Relaxed crystal structures

Ca2Au3In5 (Cmc21), relaxed in r2SCAN+rVV10:
{"group": "Cmc2_1", "cell": {"a": 4.564, "b": 26.954, "c": 7.42}, "sites": [["Ca", "4a", 0, 0.0199, 0], ["Ca", "4a", 0, 0.3236, 0.0692], ["Au", "4a", 0, 0.1098, 0.7532], ["Au", "4a", 0, 0.2736, 0.5737], ["Au", "4a", 0, 0.4552, 0.7851], ["In", "4a", 0, 0.0999, 0.3641], ["In", "4a", 0, 0.2063, 0.2779], ["In", "4a", 0, 0.2073, 0.8662], ["In", "4a", 0, 0.3781, 0.5182], ["In", "4a", 0, 0.4464, 0.1707]]}

LaAgIn5 (P4/mmm), relaxed in PBEsol:
{"group": "P4/mmm", "cell": {"a": 4.814, "c": 7.533}, "sites": [["La", "1a", 0, 0, 0], ["Ag", "1b", 0, 0, 0.5], ["In", "1c", 0.5, 0.5, 0], ["In", "4i", 0, 0.5, 0.2967]]}

SrMgIn2 (Pnma), relaxed in r2SCAN+rVV10:
{"group": "Pnma", "cell": {"a": 7.776, "b": 4.897, "c": 11.544}, "sites": [["Sr", "4c", 0.2151, 0.25, 0.1717], ["Mg", "4c", 0.4546, 0.25, 0.9013], ["In", "4c", 0.0721, 0.25, 0.8495], ["In", "4c", 0.2831, 0.25, 0.4647]]}

SrMgIn2 (Cmcm), relaxed in r2SCAN+rVV10:
{"group": "Cmcm", "cell": {"a": 7.571, "b": 11.388, "c": 5.099}, "sites": [["Sr", "4c", 0, 0.3587, 0.25], ["Mg", "4c", 0, 0.8471, 0.25], ["In", "8g", 0.2114, 0.0928, 0.25]]}

SrMgIn2 (P21/m), no spin, relaxed in r2SCAN+rVV10:
{"group": "P2_1/m", "cell": {"a": 6.398, "b": 4.832, "c": 7.857, "beta": 112.61}, "sites": [["Sr", "2e", 0.2087, 0.25, 0.4106], ["Mg", "2e", 0.1761, 0.25, 0.8991], ["In", "2e", 0.6381, 0.25, 0.2433], ["In", "2e", 0.6844, 0.25, 0.854]]}

Pr3Mg7In4 (C2/m), relaxed in r2SCAN+rVV10:
{"group": "C2/m", "cell": {"a": 17.502, "b": 4.744, "c": 10.678, "beta": 126.42}, "sites": [["Pr", "2a", 0, 0, 0], ["Pr", "4i", 0.2987, 0, 0.2916], ["Mg", "2c", 0, 0, 0.5], ["Mg", "4i", 0.157, 0, 0.4295], ["Mg", "4i", 0.3311, 0, 0.983], ["Mg", "4i", 0.494, 0, 0.6863], ["In", "4i", 0.1257, 0, 0.8428], ["In", "4i", 0.3505, 0, 0.7378]]}

Na3Cd2In9 (Immm), relaxed in r2SCAN+rVV10:
{"group": "Immm", "cell": {"a": 4.736, "b": 11.007, "c": 13.718}, "sites": [["Na", "2a", 0, 0, 0], ["Na", "4i", 0, 0, 0.2911], ["Cd", "4h", 0, 0.1696, 0.5], ["In", "2d", 0.5, 0, 0.5], ["In", "8l", 0, 0.288, 0.1496], ["In", "8l", 0, 0.3708, 0.3553]]}
